Relaxed structures from a DFT study of B on Si's site next to N on Si's site in Si (Fd-3m)

They can include metastable forms, forms that only their symmetry keeps from distorting, and reference structures, such as a clean host or a free molecule. Many lattices were held, and may come from another functional. Learned potentials proposed many of the starting structures, and made any amorphous part.

A supercell with the defect (1 B, 1 N and 214 Si atoms, charge -1, net moment 1 μB), relaxed in HSE06:
216
Lattice="16.3327 0 0 0 0 16.3327 0 -16.3327 0" pbc="T T T"
Si 11.597 -15.65 0.65
Si 0.684 -15.648 0.668
Si 6.133 -15.648 0.688
Si 3.409 -12.924 0.696
Si 8.862 -12.932 0.686
Si 14.301 -12.936 0.667
Si 0.685 -10.2 0.688
Si 6.129 -10.204 0.685
Si 11.581 -10.209 0.679
Si 3.401 -7.47 0.686
Si 8.851 -7.482 0.678
Si 14.301 -7.471 0.65
Si 6.124 -4.752 0.679
Si 11.576 -4.757 0.653
Si 0.682 -4.736 0.65
Si 3.397 -2.032 0.667
Si 8.861 -2.031 0.65
Si 14.3 -2.033 0.663
Si 10.228 -14.303 2.037
Si 15.654 -14.296 2.038
Si 7.49 -11.573 2.045
Si 12.939 -11.583 2.037
Si 10.209 -8.853 2.037
Si 4.76 -8.843 2.045
Si 15.652 -8.841 2.046
Si 2.03 -6.105 2.037
Si 7.48 -6.124 2.037
Si 12.929 -6.13 2.019
Si 4.75 -3.394 2.037
Si 10.203 -3.404 2.019
Si 15.651 -3.398 2.03
Si 2.037 -0.679 2.038
Si 7.492 -0.681 2.046
Si 12.934 -0.682 2.03
Si 4.77 -14.291 2.055
Si 2.042 -11.563 2.055
Si 3.395 -15.653 3.411
Si 8.855 -15.654 3.411
Si 14.293 -15.659 3.402
Si 0.679 -12.938 3.411
Si 6.13 -12.93 3.418
Si 11.583 -12.941 3.41
Si 3.403 -10.203 3.417
Si 8.849 -10.212 3.406
Si 14.301 -10.238 3.416
Si 0.678 -7.478 3.411
Si 6.121 -7.484 3.406
Si 11.572 -7.494 3.395
Si 8.839 -4.76 3.395
Si 14.288 -4.772 3.382
Si 3.392 -4.75 3.41
Si 0.674 -2.04 3.402
Si 6.095 -2.032 3.416
Si 11.56 -2.044 3.382
Si 12.911 -3.421 4.732
Si 2.038 -14.295 4.775
Si 7.48 -14.302 4.783
Si 12.941 -14.306 4.781
Si 4.761 -11.571 4.78
Si 10.209 -11.583 4.764
Si 15.65 -11.619 4.811
Si 2.031 -8.853 4.783
Si 7.479 -8.853 4.767
Si 12.93 -8.868 4.759
Si 4.75 -6.124 4.764
Si 10.198 -6.135 4.754
Si 15.642 -6.118 4.769
Si 2.027 -3.392 4.781
Si 7.464 -3.403 4.759
Si 4.714 -0.682 4.811
Si 10.214 -0.69 4.769
Si 15.643 -0.69 4.77
Si 0.675 -15.658 6.135
Si 11.583 -15.667 6.138
Si 3.397 -12.936 6.142
Si 8.853 -12.941 6.137
Si 6.123 -10.21 6.139
Si 11.575 -10.233 6.131
Si 3.392 -7.479 6.137
Si 8.839 -7.494 6.127
Si 14.288 -7.504 6.116
Si 6.099 -4.758 6.131
Si 11.556 -4.777 6.112
Si 0.665 -4.749 6.138
Si 14.261 -2.071 6.097
Si 8.829 -2.045 6.116
Si 6.094 -15.65 6.152
Si 14.308 -13.018 6.208
Si 0.682 -10.239 6.152
Si 3.315 -2.024 6.208
Si 4.716 -14.308 7.531
Si 10.224 -14.307 7.495
Si 2.025 -11.617 7.531
Si 7.483 -11.584 7.496
Si 12.943 -11.6 7.499
Si 4.749 -8.85 7.496
Si 10.202 -8.868 7.485
Si 15.649 -8.86 7.489
Si 12.912 -6.154 7.468
Si 2.025 -6.109 7.495
Si 7.464 -6.13 7.485
Si 4.733 -3.39 7.499
Si 10.178 -3.421 7.468
Si 15.612 -3.394 7.493
Si 7.473 -0.684 7.489
Si 12.938 -0.721 7.493
Si 15.664 -14.427 7.612
Si 1.906 -0.669 7.612
Si 8.844 -15.66 8.848
Si 0.673 -7.488 8.849
Si 11.561 -7.505 8.843
Si 8.827 -4.772 8.843
Si 14.263 -4.79 8.818
Si 11.542 -2.069 8.818
Si 3.323 -15.637 8.926
Si 0.696 -13.009 8.926
Si 11.652 -13.018 8.863
Si 6.111 -12.937 8.857
Si 3.395 -10.221 8.857
Si 8.862 -10.238 8.857
Si 14.299 -10.227 8.856
Si 6.095 -7.471 8.857
Si 3.315 -4.681 8.863
Si 6.106 -2.034 8.856
Si 14.437 -16.002 8.992
Si 0.331 -1.895 8.992
N 15.319 -1.014 9.873
Si 13.057 -14.426 10.218
Si 7.482 -14.297 10.211
Si 4.766 -11.567 10.222
Si 10.257 -11.619 10.205
Si 15.657 -11.594 10.215
Si 2.036 -8.851 10.211
Si 12.934 -8.858 10.206
Si 7.491 -8.842 10.207
Si 4.714 -6.076 10.205
Si 10.215 -6.117 10.197
Si 15.643 -6.119 10.201
Si 7.475 -3.399 10.206
Si 12.939 -3.394 10.168
Si 1.907 -3.275 10.218
Si 4.739 -0.676 10.215
Si 10.213 -0.689 10.201
Si 1.955 -14.378 10.404
Si 14.437 -1.895 11.221
Si 11.581 -15.658 11.563
Si 6.114 -15.649 11.573
Si 14.368 -13.009 11.586
Si 3.403 -12.93 11.585
Si 8.856 -12.939 11.566
Si 0.683 -10.219 11.573
Si 6.132 -10.201 11.573
Si 11.597 -10.238 11.57
Si 3.394 -7.476 11.566
Si 8.856 -7.477 11.565
Si 14.292 -7.488 11.563
Si 0.675 -4.752 11.563
Si 6.095 -4.736 11.57
Si 11.584 -4.748 11.554
Si 3.323 -1.964 11.586
Si 8.845 -2.04 11.563
B 0.993 -15.34 11.884
Si 15.847 -14.376 12.846
Si 15.665 -3.275 12.795
Si 13.058 -0.668 12.795
Si 1.956 -0.486 12.846
Si 4.771 -14.277 12.946
Si 10.219 -14.296 12.927
Si 2.056 -11.562 12.946
Si 7.502 -11.565 12.929
Si 12.974 -11.617 12.914
Si 10.227 -8.852 12.918
Si 4.768 -8.831 12.929
Si 15.655 -8.85 12.925
Si 2.037 -6.114 12.927
Si 7.481 -6.106 12.918
Si 12.94 -6.108 12.914
Si 4.716 -3.358 12.914
Si 10.225 -3.392 12.914
Si 7.483 -0.677 12.925
Si 14.369 -15.634 14.213
Si 14.309 -4.68 14.203
Si 0.699 -1.964 14.213
Si 11.653 -2.024 14.203
Si 8.854 -15.654 14.284
Si 3.404 -15.638 14.292
Si 0.695 -12.928 14.292
Si 6.142 -12.925 14.297
Si 11.586 -12.936 14.285
Si 3.408 -10.191 14.297
Si 8.862 -10.203 14.291
Si 14.301 -10.222 14.283
Si 0.679 -7.479 14.284
Si 6.129 -7.47 14.291
Si 11.583 -7.48 14.28
Si 3.397 -4.747 14.285
Si 8.853 -4.75 14.28
Si 6.111 -2.031 14.283
Si 12.974 -14.305 15.605
Si 12.94 -8.852 15.637
Si 7.49 -8.843 15.649
Si 10.209 -6.124 15.637
Si 15.65 -6.078 15.602
Si 2.028 -3.359 15.605
Si 7.481 -3.392 15.638
Si 12.944 -3.388 15.621
Si 10.255 -0.682 15.602
Si 15.658 -0.675 15.626
Si 2.057 -14.275 15.657
Si 7.5 -14.292 15.658
Si 4.77 -11.563 15.656
Si 10.223 -11.573 15.65
Si 15.667 -11.565 15.655
Si 2.041 -8.833 15.658
Si 4.76 -6.109 15.65
Si 4.768 -0.665 15.655
